Relaxed structures: amorphous Co75Si13B12

A learned potential made each cell by melting and quenching, and DFT then relaxed it at 0 K.

A cell of the glass, with its volume free (B12Co74Si13), relaxed in r2SCAN:
99
Lattice="10.0457 0 0 0 10.0457 0 0 0 10.0457" pbc="T T T"
Co 3.36 2.59 0.031
Co 2.264 0.238 0.215
Co 5.989 1.713 0.209
Co 0.851 2.212 0.16
Si 5.205 4.116 0.278
Co 8.949 8.799 0.305
Si 7.444 5.575 0.495
Si 1.364 6.401 0.507
Co 5.16 9.074 0.634
B 0.296 0.129 0.735
Co 8.708 1.322 0.713
Co 3.208 5.029 0.692
B 4.177 0.845 0.887
Si 7.117 9.857 1.369
Co 7.072 3.504 1.46
Co 3.448 7.248 1.528
Co 7.085 7.549 1.539
Co 1.129 8.539 1.618
Co 1.723 3.582 1.871
Co 9.35 6.896 1.904
Si 9.3 3.144 2.063
Co 5.308 5.694 2.075
Co 2.921 1.559 2.231
Co 4.452 3.333 2.195
Co 5.322 0.885 2.547
Co 0.617 1.201 2.561
B 3.451 5.045 2.648
Co 3.39 9.38 2.573
Co 8.986 9.485 2.727
Co 7.573 1.597 2.79
Co 1.575 5.899 2.792
Co 7.418 5.481 2.948
Co 5.404 8.199 2.974
B 2.25 7.728 3.221
B 6.088 2.871 3.257
B 1.548 9.394 3.365
B 1.997 2.518 3.699
Co 0.345 3.58 3.943
Co 3.803 6.544 3.91
Si 9.478 5.697 3.967
B 5.93 6.425 3.952
Co 7.724 7.6 3.961
Co 0.343 7.881 3.981
Si 6.985 9.845 4.095
Co 4.129 2.162 4.233
Co 7.972 3.629 4.212
Co 2.787 4.266 4.345
Co 5.298 4.434 4.315
B 0.333 9.949 4.439
Co 9.032 1.39 4.484
Co 2.293 0.737 4.567
Co 4.669 9.865 4.589
Co 2.729 8.516 4.999
Co 6.296 1.993 5.15
Co 1.627 6.231 5.311
Co 7.177 5.674 5.477
Co 5.283 7.663 5.47
Co 8.759 9.228 5.455
Co 1.518 2.666 5.766
B 9.498 2.683 5.824
Co 9.21 6.915 5.903
Co 9.795 4.656 6.127
Co 3.844 5.504 6.147
Co 3.83 3.054 6.326
Si 0.823 8.418 6.318
Co 0.52 0.718 6.407
Co 6.357 9.896 6.369
Co 4.016 0.741 6.537
Si 5.786 4.175 6.631
Co 7.841 3.419 6.694
Si 7.196 7.783 6.723
Co 8.284 1.069 6.847
Si 3.422 7.617 6.879
Co 1.964 4.48 7.074
Co 5.976 1.946 7.607
Co 5.603 6.276 7.593
Co 2.31 9.601 7.631
Co 0.725 6.439 7.685
Co 0.007 2.802 7.816
Co 8.055 5.788 7.753
Co 9.059 8.458 7.893
Co 5.192 8.597 8.027
Co 2.141 1.879 8.07
B 4.1 2.336 8.197
B 9.742 4.745 8.201
Co 4.166 4.332 8.387
Co 2.941 6.311 8.639
Co 0.007 0.454 8.744
Si 7.983 2.241 8.837
Co 6.742 4.159 8.824
Co 4.332 0.546 8.931
Co 7.181 10.031 8.921
Co 7.14 7.656 9.18
Co 1.033 8.3 9.207
Co 1.386 4.388 9.329
Si 3.345 8.381 9.49
Co 9.369 6.453 9.568
Co 5.154 6.605 9.902
Co 9.053 3.907 9.955

A cell of the glass, with its volume free (B12Co76Si13), relaxed in r2SCAN:
101
Lattice="10.1322 0 0 0 10.1322 0 0 0 10.1322" pbc="T T T"
Co 3.206 5.554 0.104
Co 6.821 3.514 0.48
Co 1.238 7.26 0.601
Si 3.454 8.194 0.604
Co 3.797 1.674 0.749
B 8.838 4.219 0.655
Co 7.583 0.167 0.899
Co 0.259 2.973 0.917
Co 9.06 6.89 0.874
Si 4.495 3.887 1.261
Co 6.792 7.862 1.311
Si 9.94 0.761 1.438
Co 5.081 9.915 1.36
Co 4.946 6.445 1.508
Co 7.413 5.353 1.696
Co 2.016 4.236 2.082
Co 1.824 1.703 2.208
Co 8.352 2.696 2.158
Co 2.731 6.686 2.247
Co 9.773 4.878 2.337
Co 1.573 9.231 2.265
Co 6.264 1.6 2.442
Co 9.005 8.852 2.436
B 3.433 0.47 2.513
B 8.213 0.675 2.769
Co 0.495 6.979 2.774
Co 6.048 3.928 2.967
Co 3.975 8.688 2.954
Co 4.073 2.383 3.083
Co 6.68 9.373 3.137
Si 8.424 6.695 3.178
Co 3.977 4.875 3.327
Co 6.106 6.688 3.472
Co 0.141 0.537 3.74
Co 0.152 3.029 3.677
B 2.08 7.787 3.81
Co 8.018 4.286 4.127
Si 1.628 5.376 4.069
Co 4.834 0.501 4.246
B 8.426 9.823 4.237
Co 2.442 0.793 4.407
Co 2.326 3.13 4.405
Co 3.771 6.793 4.434
Co 8.346 1.756 4.479
Co 0.272 8.401 4.596
B 4.494 3.535 4.761
Co 6.203 2.492 4.935
Co 7.834 8.043 4.852
Co 5.362 8.492 4.902
Co 9.656 6.076 5.025
Co 5.76 5.145 5.185
B 7.649 5.931 5.344
Co 2.721 8.831 5.37
B 9.197 3.221 5.519
B 0.965 9.975 5.638
Co 6.806 0.274 5.706
Co 0.396 1.755 5.895
Co 0.792 4.173 5.945
Co 3.325 4.777 5.889
B 6.363 6.998 5.865
Co 3.86 2.038 6.036
Co 1.824 6.619 6.036
Co 9.08 9.859 6.163
B 2.016 2.629 6.551
Co 4.407 7.118 6.597
Co 4.522 9.907 6.618
Co 8.359 4.539 6.657
Co 8.192 1.991 6.932
Co 5.326 3.687 6.865
Co 8.495 7.115 6.912
Co 0.739 8.444 7.06
Co 2.117 0.507 7.211
Co 6.419 8.507 7.223
Co 5.759 1.457 7.615
Si 0.156 5.538 7.552
Co 6.425 5.89 7.582
Si 3.037 8.535 7.658
Co 2.341 4.119 7.966
B 8.971 8.782 7.968
Si 10.041 0.712 8.052
Si 4.19 5.449 8.064
Co 0.041 3.199 8.203
Si 7.093 3.418 8.349
Co 7.768 0.142 8.392
Si 3.428 1.948 8.369
Co 2.143 6.62 8.408
Co 9.957 7.258 8.887
Co 4.862 7.439 9.092
Co 4.748 3.587 9.188
Co 8.362 5.241 9.164
Co 7.565 7.673 9.156
Co 3.826 9.989 9.197
Co 1.58 9 9.328
Si 5.992 9.379 9.428
Co 8.65 1.997 9.692
Co 1.41 1.12 9.81
Co 5.968 1.502 9.906
Si 6.156 5.688 9.872
Co 0.631 5.099 9.989
Co 9.474 9.27 10.042
Co 2.343 3.299 10.098

A cell of the glass, with its volume free (B12Co74Si13), relaxed in r2SCAN:
99
Lattice="10.0457 0 0 0 10.0457 0 0 0 10.0457" pbc="T T T"
Si 8.569 7.05 0.026
Co 0.59 8.698 0.056
Co 0.993 1.081 0.222
Co 6.492 5.601 0.277
Co 7.442 1.076 0.366
Co 0.343 5.73 0.387
Co 2.879 4.561 0.46
B 9.226 0.245 0.57
Co 3.173 2.365 0.611
Co 0.779 3.385 0.576
Co 2.31 7.048 0.62
Co 8.46 4.1 0.66
Co 2.944 0.005 0.939
B 5.583 1.777 0.99
Co 5.684 9.7 1.046
B 7.122 2.732 1.35
Co 5.322 3.668 1.59
Co 8.2 8.914 1.723
Co 4.281 5.865 1.806
Si 4.131 8.202 1.752
B 1.902 8.61 1.881
Co 9.093 1.931 1.979
Co 6.333 7.41 2.032
Co 8.366 6.03 2.076
Co 0.281 7.385 2.126
Co 0.448 9.914 2.205
B 6.274 5.414 2.349
Co 1.587 2.183 2.446
Co 1.778 5.153 2.363
Co 4.268 1.375 2.523
Co 9.82 4.12 2.615
Si 3.385 3.602 2.817
Co 6.656 1.483 2.917
Co 7.487 3.871 2.96
Co 2.584 7.239 3.177
Co 2.802 9.79 3.409
Co 6.254 9.272 3.522
Si 8.53 7.857 3.735
Co 8.606 0.128 3.764
Co 5.211 4.573 3.865
Co 4.79 7.064 3.864
Co 7.098 6.135 4.127
Si 0.787 6.212 4.144
Si 0.789 0.954 4.195
Co 0.731 8.513 4.291
Co 8.852 2.458 4.584
Co 1.028 3.727 4.577
Co 3.044 5.14 4.649
Co 2.872 2.201 4.661
Co 9.035 4.946 4.692
Co 4.853 1.092 4.848
Si 6.499 2.942 4.783
Si 4.472 8.911 5.178
Co 7.123 0.739 5.51
Co 2.792 7.424 5.626
Co 6.611 8.024 5.571
Co 2.318 9.878 5.685
Co 5.33 5.93 5.772
Co 9.062 7.245 5.895
Co 9.735 9.791 6.032
Co 4.662 3.504 6.076
Co 0.98 1.796 6.272
Co 7.548 5.412 6.324
Co 1.11 5.792 6.309
B 0.967 8.147 6.358
Si 2.3 3.644 6.555
Si 8.815 1.722 6.796
Co 9.716 3.901 6.853
Co 7.063 3.141 6.974
Co 3.41 1.51 7.096
Co 3.432 5.614 7.082
Si 7.784 9.132 7.112
Co 5.219 9.935 7.08
B 3.336 8.951 7.163
Co 4.818 7.51 7.374
B 5.361 2.218 7.579
Co 5.585 5.028 7.943
Co 9.751 8.226 7.983
Co 1.674 9.878 8.048
Co 7.013 1.012 8.103
Co 9.654 6.008 8.069
Co 7.339 6.971 8.064
Co 2.064 7.426 8.103
Co 1.36 2.487 8.476
Co 3.813 3.458 8.482
Si 7.826 4.699 8.531
Co 1.712 4.953 8.549
Co 9.502 0.445 8.554
Co 8.785 2.605 8.952
B 9.929 4.209 8.988
B 5.917 9.655 9.041
B 2.837 1.09 9.107
Co 3.916 8.902 9.159
Co 4.791 1.206 9.254
Co 4.083 6.324 9.333
Co 6.318 3.123 9.447
Co 7.833 9.048 9.413
Si 5.901 7.695 9.766
B 4.848 4.518 9.901

A cell of the glass, with its volume free (B12Co76Si13), relaxed in r2SCAN:
101
Lattice="10.1277 0 0 0 10.1277 0 0 0 10.1277" pbc="T T T"
Co 4.646 2.175 0.174
Si 8.563 5.416 0.191
Co 2.715 0.216 0.476
Co 9.075 8.554 0.474
Co 0.874 1.892 0.639
Co 6.458 4.125 0.676
Co 6.338 6.649 0.707
B 10.109 0.094 0.844
Co 2.416 3.921 1.063
Co 4.393 8.014 1.177
Co 1.332 8.659 1.214
Co 8.177 0.458 1.446
Co 8.666 3.143 1.387
Co 5.375 0.132 1.495
Co 2.289 6.394 1.589
B 4.367 5.96 1.744
Si 4.525 3.706 1.851
Co 0.228 4.889 1.976
Co 3.086 1.874 2.094
Si 9.868 7.136 2.05
Co 6.349 2.166 2.245
Co 7.111 8.429 2.199
Co 7.931 5.797 2.331
Si 0.908 2.836 2.646
Co 0.673 0.473 2.691
Co 3.009 9.753 2.886
Co 5.801 6.646 3.018
Co 6.245 4.325 3.127
B 4.699 0.885 3.172
Si 3.457 7.34 3.282
Co 8.8 1.654 3.385
Co 3.595 5.025 3.427
Co 9 9.174 3.4
Co 1.201 8.122 3.536
Co 6.793 0.33 3.574
Si 8.745 4.068 3.646
Si 1.437 5.901 3.709
Co 5.081 8.901 3.651
Co 4.485 2.644 4.043
Co 9.185 6.903 4.212
Co 2.07 1.72 4.304
B 1.664 9.876 4.48
Co 7.03 2.633 4.75
Co 1.121 3.959 4.657
Co 7.187 5.683 4.813
Co 7.062 8.123 4.754
B 0.256 0.789 5.009
Co 4.046 0.561 5.068
Co 4.762 6.643 5.135
Si 5.192 4.425 5.221
Co 3.032 8.526 5.202
Co 8.336 0.249 5.414
Co 9.39 2.575 5.555
Co 0.172 8.866 5.617
Co 9.249 4.973 5.71
B 5.176 8.555 5.715
Co 2.821 5.228 5.836
Si 6.13 0.539 5.876
Co 0.866 6.588 5.96
B 1.098 2.158 6.112
Co 3.029 2.902 6.199
Co 2.133 0.464 6.439
Co 8.558 7.208 6.439
Co 5.288 2.534 6.518
Co 7.113 4.303 6.801
Si 6.319 6.72 6.802
Co 0.914 4.007 7.041
B 8.746 9.156 7.014
Co 9.921 0.695 7.105
Si 3.597 7.151 7.07
Co 7.723 1.903 7.247
Co 6.754 8.926 7.167
Co 4.218 9.447 7.201
B 9.017 3.632 7.272
Co 1.843 8.484 7.365
Co 4.639 5.116 7.452
Co 9.345 5.586 8.017
Co 1.772 6.003 8.094
Co 3.757 1.588 8.187
Co 9.973 7.971 8.21
Co 5.993 0.81 8.295
Co 1.466 1.97 8.283
B 2.627 10.022 8.445
Si 5.772 3.26 8.613
Co 2.914 3.907 8.668
Co 6.573 5.471 8.814
Co 5.183 7.524 8.786
Co 8.33 9.966 8.805
Co 7.812 7.435 8.871
Co 8.126 3.619 9.018
Si 9.395 1.793 9.226
Co 0.764 9.909 9.208
Co 0.507 4.031 9.526
Co 2.692 7.896 9.495
Co 4.492 9.689 9.495
Co 4.046 5.715 9.897
B 2.626 2.293 9.972
B 2.001 5.423 9.977
Co 7.07 1.73 10.078
Co 0.396 6.595 10.056
Co 6.643 9.04 10.088
